Relaxed surfaces of GaAl3Ir4 (P4/mmm)

Miller indices refer to the conventional cell with roughly a = 3.0 Å, c = 12.0 Å. A slab's termination, or an adsorbate's site, needn't be the most stable one. Unless it was free, the lattice is the bulk crystal's, which may come from another functional.

A (001) slab (6 Al, 2 Ga and 8 Ir atoms), relaxed in RPBE:
16
Lattice="4.2972 0 0 0 4.2972 0 0 0 26.5136" pbc="T T F"
Ga 0 0 7.367
Ir 2.149 0 8.764
Ir 0 2.149 8.764
Al 2.149 2.149 10.095
Al 0 0 10.233
Ir 2.149 0 11.761
Ir 0 2.149 11.761
Al 2.149 2.149 13.24
Al 0 0 13.273
Ir 2.149 0 14.753
Ir 0 2.149 14.753
Al 2.149 2.149 16.28
Al 0 0 16.419
Ir 2.149 0 17.75
Ir 0 2.149 17.75
Ga 2.149 2.149 19.147

A (001) slab with CO added as an adsorbate (12 Al, 1 C, 4 Ga, 16 Ir and 1 O atoms), relaxed in RPBE with the first 22 atoms held:
34
Lattice="4.2972 4.2972 0 -4.2972 4.2972 0 0 0 26.5136" pbc="T T F"
Ga 0 0 6.117
Ga 0 4.297 6.117
Ir 0 2.149 7.514
Ir -2.149 4.297 7.514
Ir 2.149 4.297 7.514
Ir 0 6.446 7.514
Al -2.149 2.149 8.845
Al 2.149 2.149 8.845
Al 0 0 8.983
Al 0 4.297 8.983
Ir 0 2.149 10.511
Ir -2.149 4.297 10.511
Ir 2.149 4.297 10.511
Ir 0 6.446 10.511
Al 0 0 12.023
Al -2.149 2.149 11.99
Al 2.149 2.149 11.99
Al 0 4.297 12.023
Ir 0 2.149 13.503
Ir -2.149 4.297 13.503
Ir 2.149 4.297 13.503
Ir 0 6.446 13.503
Al -2.145 2.177 15.024
Al -2.145 6.417 15.024
Al -4.292 4.297 15.134
Al -0.036 4.297 15.131
Ir 2.127 4.297 16.395
Ir 0 2.162 16.49
Ir 0 6.433 16.49
Ir -2.211 4.297 16.708
Ga 2.211 2.426 17.947
Ga 2.211 6.169 17.947
C -2.589 4.297 18.549
O -2.84 4.297 19.698
